Relaxed point defects in Tb2Ni2Mg (P4/mbm)

Each is one defect in a periodic cell, named by the atoms that it adds and removes. Nearby atoms may have rearranged, and its site needn't be the most stable one. Unless it was free, the lattice is the bulk crystal's, which may come from another functional.

One interstitial H atom (HMg4Ni8Tb8), relaxed in r2SCAN with the lattice free:
21
Lattice="0 0 -7.5192 -7.293 0 3.7596 0 7.293 -3.7596" pbc="T T T"
Ni -0.861 4.483 -7.584
Mg -3.615 3.635 -7.527
Ni -4.463 6.389 -7.47
Mg -7.261 7.282 -7.361
Tb -1.219 2.424 -5.647
Tb -6.01 4.846 -5.647
Tb -2.254 6.072 -5.647
Mg -7.261 7.282 -3.934
Ni -2.767 0.882 -3.824
Mg -3.615 3.635 -3.768
Ni -4.463 6.389 -3.824
Ni -6.369 2.787 -3.711
Ni -0.861 4.483 -3.711
Tb -4.826 1.24 -1.888
Tb -1.178 2.274 -1.888
Tb -6.051 4.996 -1.888
Tb -2.404 6.031 -1.888
H -7.261 7.282 -1.888
Ni -6.369 2.787 -0.065
Ni -2.767 0.881 0.049
Tb -4.976 1.199 1.872
